Relaxed structures: OsTa on amorphous HfO2

The learned potential PET-MAD made the oxide and the electrode by melting and quenching. DFT then relaxed the atoms toward forces of 0.1 eV/Å.

A periodic stack of oxide and electrode (Hf42O84Os38Ta37), relaxed in r2SCAN:
201
Lattice="10.5 0 0 0 10.5 0 0 0 26.6812" pbc="T T T"
Hf 6.128 3.938 0.099
Hf 1.06 1.435 0.277
Hf 2.342 4.495 0.541
O 7.966 5.295 0.56
Hf 10.386 8.609 0.64
Hf 7.857 1.091 0.713
O 9.71 1.974 1.05
O 0.159 4.875 1.132
O 6.069 2.129 1.156
O 1.241 10.129 1.192
O 9.008 9.912 1.316
O 1.497 7.735 1.621
O 6.882 7.39 1.744
O 1.711 2.636 1.897
O 4.018 9.6 1.929
O 5.724 4.733 2.001
O 6.728 10.249 2.01
O 9.571 7.467 2.125
O 2.515 5.418 2.222
O 7.913 3.407 2.414
Hf 7.516 5.562 2.6
Hf 9.914 3.329 2.672
Hf 0.801 6.224 2.866
Hf 8.028 8.756 2.855
Hf 2.245 9.225 2.872
O 4.195 1.57 3.036
Hf 5.762 3.012 3.097
Hf 5.327 10.425 3.432
O 9.419 5.174 3.487
O 1.485 0.435 3.722
Hf 2.492 2.478 3.789
O 1.1 4.041 4.037
O 7.776 6.954 4.09
O 9.43 2.148 4.211
O 1.388 7.818 4.151
O 6.519 1.538 4.305
O 4.163 3.673 4.309
O 3.825 9.402 4.404
O 9.146 9.694 4.364
O 6.565 9.111 4.469
O 6.892 4.356 4.656
Hf 10.465 0.683 5.034
O 4.872 6.589 5.317
Hf 8.646 5.81 5.447
O 1.475 2.127 5.614
O 0.26 5.923 5.679
Hf 7.565 2.572 5.755
Hf 4.77 4.763 5.949
Hf 4.683 8.419 5.941
Hf 7.875 9.499 6.128
O 9.191 3.869 6.24
Hf 1.042 4.051 6.227
Hf 0.867 7.838 6.216
O 8.566 0.876 6.342
O 9.069 7.698 6.275
O 2.862 4.618 6.518
O 0.25 9.813 6.544
O 2.805 8.19 6.593
O 5.917 10.1 6.565
O 5.76 2.962 6.731
Ta 8.911 7.073 8.23
Ta 5.274 0.167 8.341
Ta 8.893 4.081 8.264
Os 6.588 5.927 8.4
Os 3.207 9.137 8.396
Ta 0.026 9.987 8.537
Os 8.261 1.314 8.638
Ta 6.201 3.434 8.624
Ta 2.501 1.146 8.906
Os 0.959 7.461 8.939
Os 7.893 9.167 9.235
Os 0.245 2.311 9.374
Ta 5.364 8.041 9.546
Os 10.461 5.212 9.867
Os 4.349 2.49 10.178
Os 2.324 3.984 10.18
Os 4.713 5.591 10.479
Ta 6.635 1.051 10.646
Os 8.523 3.155 10.797
Ta 7.788 5.751 10.767
Ta 9.785 7.94 10.806
Ta 1.988 9.058 10.794
Os 4.297 10.216 10.938
Ta 9.605 0.476 11.066
Os 2.135 6.347 11.103
Os 1.925 1.166 11.383
Ta 6.142 3.718 11.758
Ta 7.129 9.049 11.844
Ta 0.532 3.407 11.971
Ta 4.296 7.725 12.329
Ta 3.372 4.656 12.733
Os 0.149 5.999 12.661
Ta 4.239 1.911 12.809
Os 6.056 5.983 13.004
Os 0.02 8.861 13.037
Os 8.361 7.088 13.083
Ta 7.629 1.581 13.153
Ta 2.666 10.021 13.416
Os 10.434 0.895 13.472
Os 5.486 10.321 13.497
Ta 8.622 4.415 13.659
Os 2.1 7.426 13.714
Os 1.884 2.3 14.049
Os 8.43 9.761 14.25
Ta 5.942 3.589 14.681
Ta 6.417 8.236 14.728
Ta 1.2 4.841 14.771
Ta 4.37 6.164 15.166
Ta 9.828 7.287 15.255
Os 3.589 3.615 15.453
Os 7.216 5.838 15.522
Ta 3.901 1.04 15.64
Os 4.007 8.88 15.575
Os 6.66 1.105 15.658
Ta 9.273 1.86 15.655
Ta 1.068 10.443 15.755
Os 9.573 4.752 16.269
Ta 2.008 7.415 16.331
Os 1.184 2.872 16.704
Os 7.514 3.417 16.812
Ta 8.28 9.555 16.933
Os 6.143 7.755 17.291
Os 3.036 5.123 17.356
Os 5.199 2.379 17.6
Os 8.657 6.842 17.558
Os 0.074 8.452 17.639
Ta 5.297 10.161 17.746
Ta 5.766 5 17.797
Os 2.556 9.754 17.798
Os 0.052 0.575 17.913
Ta 0.632 5.64 18.066
Os 7.573 1.169 18.199
Ta 2.829 1.782 18.353
Ta 9.549 2.967 18.393
Ta 3.935 7.407 18.419
O 6.486 5.178 19.616
O 0.458 5.896 20.024
O 9.124 3.616 20.244
Hf 6.705 7.374 20.17
O 4.558 7.207 20.29
O 2.637 1.773 20.352
O 7.239 1.289 20.489
Hf 6.958 3.385 20.488
O 8.507 8.146 20.645
Hf 1.758 10.295 20.56
O 10.262 9.929 20.785
Hf 10.435 7.718 20.939
O 6.294 9.353 20.929
O 1.949 8.273 20.967
O 5.045 2.913 21.09
O 3.747 9.976 21.228
Hf 5.268 0.778 21.428
Hf 0.011 4.564 21.426
Hf 8.225 10.076 21.486
Hf 3.07 3.111 21.856
O 2.063 4.989 21.921
O 6.742 6.344 21.884
Hf 3.785 8.094 21.894
O 0.907 2.791 22.031
O 9.693 6.141 22.248
O 7.329 3.636 22.514
O 1.554 0.159 22.749
O 9.04 1.059 22.778
O 3.993 1.595 22.919
O 0.195 8.312 22.933
O 6.584 0.596 22.964
O 8.191 8.961 23.257
O 4.446 5.869 23.448
Hf 0.254 1.582 23.475
Hf 6.465 5.4 23.517
O 2.6 7.49 23.539
O 4.784 8.85 23.499
O 2.815 3.537 23.92
Hf 2.146 5.469 23.946
Hf 7.669 2.191 24.089
Hf 9.396 7.324 24.131
Hf 1.515 9.216 24.223
O 9.54 3.035 24.283
O 6.51 7.359 24.402
Hf 6.571 9.506 24.393
O 5.884 3.309 24.644
O 0.26 5.567 24.643
O 8.217 5.574 24.733
Hf 4.12 2.259 24.896
Hf 4.353 7.283 24.981
O 0.555 0.419 25.184
O 5.232 0.568 25.275
O 0.427 8.077 25.422
O 7.764 0.488 25.471
O 3.038 8.89 25.627
O 2.847 5.92 25.803
Hf 9.6 4.348 25.918
O 8.618 8.11 25.933
O 1.016 3.296 26.017
O 5.55 5.75 25.958
O 7.896 2.983 26.105
O 2.969 1.172 26.235
O 5.597 8.627 26.213
Hf 7.088 7.002 26.466
O 4.058 3.538 26.607
Hf 4.168 10.077 26.673

A periodic stack of oxide and electrode (Hf42O84Os38Ta37), relaxed in r2SCAN:
201
Lattice="10.5 0 0 0 10.5 0 0 0 26.4447" pbc="T T T"
O 9.601 0.126 0.011
O 0.56 3.467 0.043
O 6.152 4.947 0.039
O 6.649 0.903 0.121
O 8.145 3.338 0.122
Hf 8.155 5.466 0.065
Hf 2.63 2.033 0.228
O 3.986 3.654 0.244
O 1.294 6.127 0.376
Hf 6.099 2.908 0.71
Hf 5.604 6.962 0.801
O 1.209 8.634 0.922
Hf 5.191 10.392 0.985
O 4.041 8.667 1.096
O 6.628 8.832 1.062
O 9.229 8.311 1.221
O 3.748 6.232 1.278
O 9.572 5.376 1.502
O 1.927 0.686 1.62
Hf 0.046 10.145 1.708
O 4.598 1.722 1.785
O 9.883 1.902 1.85
O 2.097 3.17 2.05
O 7.218 6.299 1.964
Hf 0.292 7.028 1.988
Hf 0.138 3.8 2.211
O 5.502 4.247 2.399
Hf 3.566 4.584 2.357
O 7.014 2.346 2.642
O 8.6 10.258 2.69
Hf 7.694 8.397 2.815
O 5.692 10.224 2.964
O 2.028 7.714 3.152
O 0.946 5.423 3.312
Hf 3.8 8.723 3.308
O 5.493 7.66 3.429
Hf 8.699 1.581 3.541
Hf 2.08 1.444 3.578
Hf 7.138 4.701 3.56
O 9.464 7.494 3.568
O 0.652 10.393 3.695
Hf 5.32 1.613 3.78
O 8.941 3.802 3.839
O 3.624 0.127 4.069
O 0.522 2.632 4.087
O 3.649 2.853 4.053
O 3.596 5.589 4.098
O 7.392 6.226 4.722
O 7.513 8.731 4.838
Hf 1.89 6.625 4.899
O 6.957 1.41 5.024
O 6.062 3.719 5.028
O 9.198 0.637 5.254
O 3.547 8.144 5.294
Hf 5.776 7.475 5.525
Hf 0.012 3.84 5.646
Hf 9.057 7.373 5.562
O 0.648 8.165 5.558
O 1.95 0.817 5.707
Hf 4.088 4.263 5.666
O 1.967 4.674 5.779
Hf 0.304 10.15 5.808
O 10.262 5.831 6.125
Hf 7.484 10.384 6.238
O 4.501 1.663 6.288
O 5.011 5.887 6.325
O 5.58 9.458 6.295
Hf 3.666 10.263 6.428
Ta 6.945 2.854 6.839
O 9.073 9.071 6.756
O 7.456 7.024 7.056
Os 1.04 1.985 7.555
Ta 3.965 2.279 8.107
Os 2.613 4.611 8.054
Ta 0.289 5.73 8.202
Ta 9.356 3.068 8.332
Ta 7.854 8.5 8.449
Ta 7.245 5.46 8.549
Os 7.708 0.825 8.822
Os 2.736 0.169 9.005
Ta 3.119 7.426 9.148
Ta 10.344 0.471 9.152
Os 6.159 3.012 9.185
Ta 5.462 10.145 9.52
Os 9.582 7.418 9.746
Ta 1.522 3.159 9.845
Os 5.557 7.534 9.838
Ta 4.36 4.786 9.895
Os 9.879 4.785 10.345
Ta 1.149 8.855 10.397
Os 1.813 5.923 10.76
Os 7.707 3.874 10.938
Ta 8.265 9.573 11.022
Os 9.564 1.855 11.157
Os 3.597 9.316 11.184
Ta 4.208 1.626 11.272
Ta 7.291 6.526 11.307
Os 6.751 1.403 11.387
Ta 1.617 0.772 11.958
Os 3.076 3.843 12.097
Ta 4.112 6.697 12.098
Ta 10.214 7.062 12.193
Ta 0.307 3.655 12.527
Ta 5.773 4.154 12.533
Ta 5.805 9.115 12.595
Os 10.187 9.839 12.677
Os 1.968 8.209 12.98
Os 8.111 2.8 13.412
Os 7.673 0.214 13.525
Ta 8.504 5.367 13.536
Os 8.213 8.101 13.619
Os 3.695 10.436 13.639
Ta 1.735 5.681 13.831
Os 6.027 6.659 13.974
Ta 5.495 1.775 14.065
Ta 10.131 1.413 14.26
Ta 2.457 2.425 14.258
Os 4.151 4.707 14.446
Ta 3.795 7.695 14.88
Ta 1.503 9.757 15.131
Os 10.444 7.081 15.185
Os 6.736 4.291 15.317
Os 9.312 9.629 15.303
Ta 10.074 4.246 15.428
Ta 6.353 9.503 15.566
Ta 7.65 1.814 16.043
Ta 7.886 6.844 16.128
Os 3.983 0.455 16.186
Os 4.376 2.966 16.371
Ta 2.413 4.794 16.536
Os 5.074 6.133 16.529
Os 1.895 2.135 16.706
Os 2.199 7.471 16.947
Os 10.084 1.071 17.195
Os 4.325 8.663 17.305
Os 10.47 8.896 17.306
Os 8.342 4.615 17.567
Os 7.978 10.131 17.67
Os 6.276 3.248 17.796
Os 0.194 3.641 17.792
Ta 10.493 6.249 17.79
Os 6.497 7.973 17.93
Ta 2.108 10.276 17.954
Ta 5.813 0.709 18.318
Ta 8.565 2.144 18.919
O 6.53 2.224 19.741
O 10.15 6.692 19.68
O 2.217 0.586 19.768
O 7.167 7.803 19.843
Hf 8.023 5.996 19.852
Hf 0.898 2.169 20.061
O 5.189 10.407 20.169
O 6.407 5.122 20.567
O 1.435 3.986 20.66
O 9.509 2.035 20.751
O 4.01 2.66 21.012
Hf 6.922 9.489 20.961
Hf 3.646 0.64 21.272
Hf 5.891 3.469 21.314
Hf 0.61 5.786 21.268
O 8.758 10.088 21.371
O 9.049 5.46 21.586
O 2.592 5.905 21.872
O 2.567 9.572 22.064
O 1.862 1.822 22.152
Hf 2.725 3.788 22.335
O 0.606 7.588 22.281
O 6.598 0.575 22.427
O 7.532 3.066 22.423
O 7.547 8.151 22.467
Hf 8.626 1.284 22.641
O 4.686 4.266 22.847
O 4.734 7.764 22.754
Hf 9.588 8.758 22.767
Hf 2.765 7.71 22.9
O 0.53 4.714 23.068
O 10.469 0.028 23.19
O 4.028 0.848 23.294
Hf 8.702 4.531 23.302
Hf 1.932 0.291 23.757
O 9.541 2.735 23.949
O 6.959 5.45 23.882
Hf 6.287 7.433 23.92
Hf 5.798 0.81 24.385
O 8.075 0.706 24.536
O 2.724 3.834 24.451
O 2.214 6.525 24.539
O 9.198 8.444 24.62
O 2.425 8.998 24.645
Hf 4.762 4.53 24.866
O 6.187 9.336 24.873
O 5.79 2.79 24.994
O 9.505 5.385 25.028
Hf 1.039 4.964 25.06
O 1.26 1.346 25.334
O 4.717 6.726 25.335
Hf 9.602 2.026 25.83
O 7.295 7.201 25.845
O 4.018 0.748 25.902
Hf 8.078 9.333 25.949
Hf 2.598 7.636 26.258

A periodic stack of oxide and electrode (Hf42O84Os38Ta37), relaxed in r2SCAN:
201
Lattice="10.5 0 0 0 10.5 0 0 0 25.6793" pbc="T T T"
Hf 0.978 0.589 0.105
Hf 6.863 3.981 0.073
O 8.171 0.659 0.214
O 6.811 9.047 0.289
Hf 4.077 5.947 0.396
O 2.504 7.556 0.436
O 0.127 9.296 0.526
O 6.245 5.725 0.738
O 5.225 1.28 0.809
Hf 3.472 2.67 0.888
O 8.808 7.543 0.869
O 2.622 0.444 1.2
Hf 0.538 7.437 1.238
Hf 3.597 9.17 1.452
O 1.663 3.281 1.597
O 4.778 7.502 1.636
Hf 6.878 7.458 1.623
O 7.16 2.921 1.693
Hf 8.956 1.881 1.834
O 9.776 3.839 1.768
O 3.924 4.527 1.833
O 0.179 0.838 2.188
Hf 5.833 1.399 2.809
O 3.908 2.21 2.829
O 0.759 6.098 2.775
O 2.12 8.49 2.841
O 7.702 0.528 2.929
O 4.593 10.109 2.945
O 10.082 8.468 3.01
O 7.675 6.096 3.277
Hf 0.526 3.888 3.41
O 6.657 8.455 3.391
Hf 0.741 10.053 3.582
O 9.126 2.61 3.833
O 6.039 3.211 3.91
Hf 4.098 3.929 3.894
O 4.633 5.854 4.073
Hf 2.512 6.765 4.077
Hf 7.776 4.181 4.22
Hf 9.557 6.905 4.159
O 2.259 4.742 4.25
O 9.705 4.935 4.613
Hf 7.68 9.845 4.703
O 9.719 0.014 4.78
O 5.916 0.692 4.801
Hf 6.082 7.052 4.829
O 2.29 0.081 4.883
Hf 4.244 9.874 4.934
O 0.923 2.5 4.957
O 3.883 7.944 4.954
O 8.347 7.97 5.236
O 0.903 7.251 5.25
O 3.963 2.815 5.642
O 6.948 5.361 5.666
Hf 9.524 1.842 5.818
O 5.993 8.892 5.9
O 7.697 2.902 5.984
Hf 2.37 1.721 6.317
O 7.919 0.373 6.522
Hf 5.839 2.022 6.589
O 4.141 0.472 6.69
O 0.473 1.192 7.106
Ta 0.557 7.16 7.248
Ta 7.021 5.43 7.656
Ta 6.018 8.024 7.754
Os 8.26 3.21 8.169
Os 10.174 4.999 8.192
Os 8.555 7.426 8.398
Ta 8.09 0.142 8.502
Os 2.866 7.726 8.496
Os 4.655 3.561 8.586
Ta 3.932 10.267 8.606
Ta 2.143 4.838 8.749
Ta 0.101 2.17 8.808
Os 0.096 9.179 8.812
Os 4.716 6.114 8.899
Os 2.704 2.18 9.254
Os 6.273 1.774 9.388
Os 6.207 9.447 9.746
Ta 0.855 7.096 10.232
Ta 8.749 5.286 10.329
Os 2.003 9.975 10.328
Os 6.351 4.23 10.401
Os 6.563 6.944 10.433
Os 8.572 2.457 10.642
Os 0.802 4.213 10.792
Os 8.986 8.007 10.792
Ta 3.666 7.865 11.024
Ta 9.878 10.444 11.026
Ta 4.438 0.607 11.268
Ta 3.647 3.667 11.35
Os 7.066 0.556 11.581
Ta 1.502 1.732 11.609
Os 2.482 5.839 12.203
Os 5.19 5.71 12.302
Os 5.898 8.52 12.358
Os 10.191 6.089 12.532
Os 0.792 8.54 12.527
Ta 6.176 2.836 12.634
Os 8.525 4.048 12.728
Os 7.709 6.706 12.901
Os 8.422 9.387 13.003
Os 3.198 9.549 13.029
Os 9.055 1.555 13.178
Os 3.393 1.781 13.46
Ta 0.861 3.656 13.599
Ta 5.994 0.209 13.855
Ta 0.655 0.363 13.925
Ta 3.651 4.34 14.427
Ta 4.226 7.516 14.403
Ta 1.424 6.38 14.465
Ta 6.443 5.034 14.559
Ta 9.648 8.141 14.857
Ta 6.907 8.073 15.025
Ta 9.265 5.19 15.153
Os 1.817 8.809 15.237
Ta 7.768 2.578 15.264
Os 8.622 0.05 15.359
Os 5.163 2.328 15.515
Os 4.216 10.073 15.546
Os 10.272 2.251 15.807
Ta 2.475 1.694 15.936
Ta 1.31 4.298 16.399
Os 5.289 5.81 16.686
Ta 6.436 0.357 16.796
Os 2.821 6.509 16.792
Ta 0.249 10.165 16.866
Os 7.833 6.326 17.013
Ta 0.205 7.029 17.18
Os 3.58 3.726 17.328
Ta 6.491 3.599 17.519
Ta 8.298 8.751 17.646
Ta 2.793 9.043 17.638
Ta 5.38 8.184 17.654
Os 4.132 0.956 17.885
Ta 9.299 4.123 17.947
Ta 8.73 1.335 18.085
O 0.309 0.553 18.921
Hf 1.893 1.864 19.201
Hf 1.744 5.335 19.163
O 0.194 6.871 19.221
O 0.705 3.538 19.436
O 3.488 4.358 19.466
O 6.203 3.721 19.582
Hf 5.053 5.606 19.643
O 4.995 7.77 19.579
O 8.627 8.732 19.628
O 2.318 8.974 19.635
Hf 0.282 9.046 19.737
Hf 5.999 1.531 19.764
O 8.053 1.107 19.96
O 9.051 4.531 19.988
O 3.755 1.087 20.054
Hf 8.854 6.745 20.474
Hf 4.137 9.474 20.568
O 6.82 5.896 20.769
O 6.006 10.27 20.796
Hf 7.501 3.98 21.324
O 1.525 5.25 21.272
O 10.437 7.751 21.386
Hf 7.92 9.915 21.389
O 1.383 2.053 21.493
Hf 0.172 3.74 21.548
O 10.01 10.151 21.453
O 4.3 5.805 21.622
O 6.25 2.392 21.669
O 7.608 7.986 21.785
O 2.733 9.903 22.066
O 9.069 5.457 22.181
O 8.968 2.739 22.288
O 4.852 8.466 22.328
Hf 6.023 6.756 22.591
O 3.353 3.354 22.765
Hf 0.499 9.042 22.867
Hf 2.604 1.346 23.004
O 6.455 4.62 23.006
Hf 2.626 5.394 23
O 1.911 7.383 23.187
Hf 5.222 3.009 23.261
O 7.591 10.426 23.435
O 0.694 4.244 23.48
O 4.568 1.057 23.57
Hf 3.435 8.566 23.743
O 9.698 8.02 23.943
Hf 8.773 1.731 24.049
O 10.072 0.136 24.062
Hf 9.081 6.042 24.094
O 4.354 6.601 24.102
O 7.305 6.806 24.168
O 1.959 10.048 24.244
O 6.82 2.243 24.464
O 2.141 2.122 24.868
O 8.665 4.171 24.876
Hf 6.018 0.244 24.995
O 2.52 4.906 25.144
O 4.872 3.747 25.236
Hf 8.753 9.204 25.3
O 4.434 9.434 25.255
O 10.117 2.17 25.573
Hf 0.64 4.032 25.623
O 0.082 5.973 25.596

A periodic stack of oxide and electrode (Hf42O84Os38Ta37), relaxed in r2SCAN:
201
Lattice="10.5 0 0 0 10.5 0 0 0 26.1107" pbc="T T T"
Hf 8.247 4.509 0.033
Hf 0.435 1.55 0.123
Hf 8.679 9.085 0.196
Hf 5.547 6.613 0.28
O 1.671 10.459 0.526
O 2.027 7.647 0.735
O 6.861 8.399 0.767
O 4.277 10.473 0.874
O 4.517 2.836 1.005
O 1.558 5.034 0.962
O 9.931 7.734 1.015
O 6.687 0.749 1.277
O 1.939 2.484 1.343
O 6.981 5.524 1.251
O 4.215 5.331 1.385
O 4.377 7.927 1.502
O 9.999 2.071 1.822
O 9.336 4.601 1.882
O 9.064 9.909 1.991
Hf 2.75 6.493 2.239
Hf 5.724 9.536 2.246
Hf 2.45 0.608 2.37
Hf 0.735 3.824 2.455
Hf 8.174 1.326 2.632
O 7.031 3.138 2.754
Hf 5.044 3.754 2.781
Hf 10.139 8.334 3.047
O 0.831 6.576 3.081
O 2.663 4.499 3.273
Hf 7.865 5.195 3.285
O 1.194 9.759 3.254
O 4.12 10.494 3.283
O 8.559 7.096 3.642
O 5.784 5.418 3.696
O 7.025 0.102 3.759
O 1.66 1.798 3.797
O 5.529 8.458 4.03
O 3.111 7.14 4.092
O 4.342 2.667 4.23
O 9.289 1.536 4.483
O 0.638 4.17 4.58
O 9.398 9.472 4.727
O 8.58 4.517 4.948
Hf 1.544 6.018 5.042
Hf 0.599 0.323 5.104
Hf 2.588 3.179 5.07
Hf 4.885 6.703 5.106
Hf 4.601 9.977 5.18
O 0.254 7.537 5.417
Hf 7.971 0.384 5.665
O 3.443 5.202 5.663
Hf 8.554 7.567 5.73
O 2.639 10.356 5.683
O 6.786 6.603 5.874
O 5.906 0.725 5.994
O 0.956 2.113 6.223
Hf 9.757 3.471 6.2
O 4.317 8.362 6.302
O 7.83 2.267 6.686
O 7.663 9.103 6.668
O 5.588 4.314 6.838
O 3.443 2.78 6.885
Hf 5.533 2.333 7.19
Ta 0.43 7.655 7.47
Ta 2.59 9.721 7.643
Ta 6.546 5.793 7.749
Os 0.148 0.38 7.835
Ta 3.66 4.828 7.765
Os 0.999 5.128 7.865
Os 9.023 5.862 8.143
Os 4.986 7.748 8.13
Ta 1.829 2.414 8.32
Ta 8.609 9.181 8.483
Ta 8.332 1.78 8.597
Os 2.646 7.147 8.761
Os 4.471 0.35 9.006
Os 9.969 3.557 9.374
Os 0.549 9.005 9.749
Os 6.217 2.61 9.805
Os 3.764 2.981 10.005
Os 4.747 5.731 10.032
Os 7.171 7.456 10.088
Os 7.041 10.449 10.105
Ta 7.676 4.703 10.298
Ta 2.005 4.809 10.312
Ta 10.099 6.678 10.267
Ta 2.449 0.332 10.483
Ta 4.834 8.751 10.457
Os 9.967 0.851 10.603
Ta 2.411 7.543 11.184
Os 1.251 2.503 11.299
Ta 8.839 9.163 11.592
Ta 7.824 1.899 11.824
Ta 4.995 1.097 11.906
Os 5.523 3.983 11.991
Ta 9.701 3.933 12.105
Ta 6.096 6.555 12.341
Os 1.073 9.357 12.331
Os 8.845 6.674 12.575
Os 6.396 9.129 12.66
Os 3.682 5.976 12.828
Ta 3.143 3.479 12.872
Ta 0.878 5.896 12.906
Os 3.658 9.114 12.971
Os 2.597 0.991 13.134
Ta 10.34 0.863 13.273
Os 7.542 4.553 13.461
Os 6.017 2.3 14.039
Os 0.822 3.283 14.122
Ta 10.015 8.494 14.306
Os 8.673 2.28 14.403
Os 1.949 7.608 14.501
Ta 7.708 10.226 14.512
Ta 4.88 0.134 14.774
Ta 4.678 7.551 14.809
Ta 5.167 4.688 14.851
Ta 7.444 6.763 15.061
Os 1.778 10.101 15.137
Os 10.079 5.867 15.292
Ta 2.306 5.164 15.425
Ta 2.826 2.3 15.547
Os 7.859 4.161 16.05
Ta 9.997 0.33 16.243
Os 7.107 1.523 16.452
Ta 10.327 3.336 16.531
Os 6.07 9.026 16.49
Os 8.825 8.279 16.684
Os 3.68 6.839 17.045
Ta 0.803 7.511 17.023
Ta 3.448 9.88 17.113
Os 4.614 1.794 17.246
Os 5.894 5.725 17.439
Os 1.539 1.198 17.523
Ta 8.692 5.82 17.739
Ta 3.736 4.178 17.798
Os 0.884 5.155 17.844
Ta 7.712 10.257 18.014
Ta 6.547 3.395 18.13
O 3.301 8.372 18.426
O 0.576 7.88 19.129
Hf 0.869 9.847 19.29
Hf 3.297 1.692 19.661
O 3.449 3.786 19.772
O 8.523 5.614 19.916
O 4.727 0.16 19.963
O 7.507 0.263 19.961
O 1.327 1.381 19.962
O 1.193 5.053 19.961
O 6.774 3.33 20.12
Hf 6.408 6.202 20.093
Hf 4.392 8.699 20.156
O 9.412 2.611 20.405
O 6.464 8.156 20.411
O 4.359 6.544 20.501
Hf 10.415 6.483 20.465
O 2.397 9.407 20.56
O 9.982 10.108 20.677
Hf 6.097 1.459 20.924
Hf 2.941 5.281 21.09
Hf 8.363 3.87 21.437
Hf 8.084 9.442 21.499
Hf 10.475 1.448 21.575
O 4.138 1.859 21.66
O 1.631 6.947 21.741
O 9.17 7.703 21.701
O 6.313 10.431 22.138
O 6.948 5.421 22.157
O 4.098 8.71 22.31
O 1.5 3.06 22.37
O 9.77 5.247 22.358
O 4.142 4.59 22.503
Hf 2.127 8.81 22.482
O 6.888 2.695 22.636
O 8.869 0.389 22.718
O 1.575 0.337 22.781
O 9.438 2.785 22.939
Hf 2.935 1.817 23.258
O 7.195 8.291 23.267
Hf 8.465 6.697 23.413
Hf 5.702 4.329 23.643
Hf 5.547 9.381 23.661
Hf 0.376 4.033 23.866
Hf 8.232 1.628 24.212
O 3.934 0.151 24.438
O 4.374 2.75 24.503
O 1.825 8.338 24.457
O 1.729 5.353 24.577
O 6.656 0.331 24.719
O 9.518 7.982 24.659
O 7.076 5.74 24.767
O 1.724 2.636 24.91
O 9.627 5.491 24.969
O 4.773 8.076 25.041
O 4.589 5.242 25.126
O 6.997 3.027 25.353
O 9.659 2.999 25.362
O 9.355 0.402 25.501
Hf 0.658 6.933 25.529
Hf 5.321 1.39 25.895
Hf 3.187 9.044 25.938
Hf 3.133 4.072 26.003
